Relaxed crystal structures

HoAg2In (Fm-3m), relaxed in r2SCAN:
{"group": "Fm-3m", "cell": {"a": 6.916}, "sites": [["Ho", "4a", 0, 0, 0], ["In", "4b", 0.5, 0.5, 0.5], ["Ag", "8c", 0.25, 0.25, 0.25]]}

HoCu2In (Fm-3m), relaxed in r2SCAN:
{"group": "Fm-3m", "cell": {"a": 6.557}, "sites": [["Ho", "4a", 0, 0, 0], ["In", "4b", 0.5, 0.5, 0.5], ["Cu", "8c", 0.25, 0.25, 0.25]]}

HoCuAgIn (F-43m), relaxed in r2SCAN:
{"group": "F-43m", "cell": {"a": 6.753}, "sites": [["Ho", "4a", 0, 0, 0], ["In", "4b", 0.5, 0.5, 0.5], ["Cu", "4c", 0.25, 0.25, 0.25], ["Ag", "4d", 0.75, 0.75, 0.75]]}

HoAg2Al (Fm-3m), relaxed in r2SCAN:
{"group": "Fm-3m", "cell": {"a": 6.761}, "sites": [["Ho", "4a", 0, 0, 0], ["Al", "4b", 0.5, 0.5, 0.5], ["Ag", "8c", 0.25, 0.25, 0.25]]}

HoAg2Ga (Fm-3m), relaxed in r2SCAN:
{"group": "Fm-3m", "cell": {"a": 6.749}, "sites": [["Ho", "4a", 0, 0, 0], ["Ga", "4b", 0.5, 0.5, 0.5], ["Ag", "8c", 0.25, 0.25, 0.25]]}

HoAg2Ga (F-43m), relaxed in r2SCAN:
{"group": "F-43m", "cell": {"a": 6.757}, "sites": [["Ho", "4a", 0, 0, 0], ["Ag", "4b", 0.5, 0.5, 0.5], ["Ga", "4c", 0.25, 0.25, 0.25], ["Ag", "4d", 0.75, 0.75, 0.75]]}

Ho2Ag4InAl (P4/mmm), relaxed in r2SCAN:
{"group": "P4/mmm", "cell": {"a": 4.824, "c": 6.869}, "sites": [["Al", "1a", 0, 0, 0], ["Ho", "1c", 0.5, 0.5, 0], ["In", "1d", 0.5, 0.5, 0.5], ["Ho", "1b", 0, 0, 0.5], ["Ag", "4i", 0, 0.5, 0.2373]]}

HoAgZn2 (Fm-3m), relaxed in PBEsol:
{"group": "Fm-3m", "cell": {"a": 6.537}, "sites": [["Ho", "4a", 0, 0, 0], ["Ag", "4b", 0.5, 0.5, 0.5], ["Zn", "8c", 0.25, 0.25, 0.25]]}

HoCuAgIn (P4/nmm), relaxed in r2SCAN:
{"group": "P4/nmm", "origin": 2, "cell": {"a": 4.711, "c": 6.91}, "sites": [["Cu", "2a", 0.75, 0.25, 0], ["Ag", "2b", 0.75, 0.25, 0.5], ["Ho", "2c", 0.25, 0.25, 0.2311], ["In", "2c", 0.25, 0.25, 0.7663]]}

HoAgCdZn (F-43m), relaxed in r2SCAN:
{"group": "F-43m", "cell": {"a": 6.811}, "sites": [["Ho", "4a", 0, 0, 0], ["Cd", "4b", 0.5, 0.5, 0.5], ["Zn", "4c", 0.25, 0.25, 0.25], ["Ag", "4d", 0.75, 0.75, 0.75]]}

HoAgHgZn (F-43m), relaxed in r2SCAN:
{"group": "F-43m", "cell": {"a": 6.836}, "sites": [["Ho", "4a", 0, 0, 0], ["Zn", "4b", 0.5, 0.5, 0.5], ["Hg", "4c", 0.25, 0.25, 0.25], ["Ag", "4d", 0.75, 0.75, 0.75]]}

HoAg2Tl (Fm-3m), relaxed in PBEsol:
{"group": "Fm-3m", "cell": {"a": 6.898}, "sites": [["Ho", "4a", 0, 0, 0], ["Tl", "4b", 0.5, 0.5, 0.5], ["Ag", "8c", 0.25, 0.25, 0.25]]}

Ho2Ag3Cd2Al (R-3m), relaxed in r2SCAN:
{"group": "R-3m", "cell": {"a": 4.839, "c": 24.05}, "sites": [["Al", "3a", 0, 0, 0], ["Cd", "6c", 0, 0, 0.1278], ["Ho", "6c", 0, 0, 0.2561], ["Ag", "6c", 0, 0, 0.3762], ["Ag", "3b", 0, 0, 0.5]]}

HoAuCd (P-62m), relaxed in r2SCAN:
{"group": "P-62m", "cell": {"a": 7.636, "c": 3.957}, "sites": [["Ho", "3f", 0.5936, 0, 0], ["Cd", "3g", 0.2587, 0, 0.5], ["Au", "2d", "1/3", "2/3", 0.5], ["Au", "1a", 0, 0, 0]]}
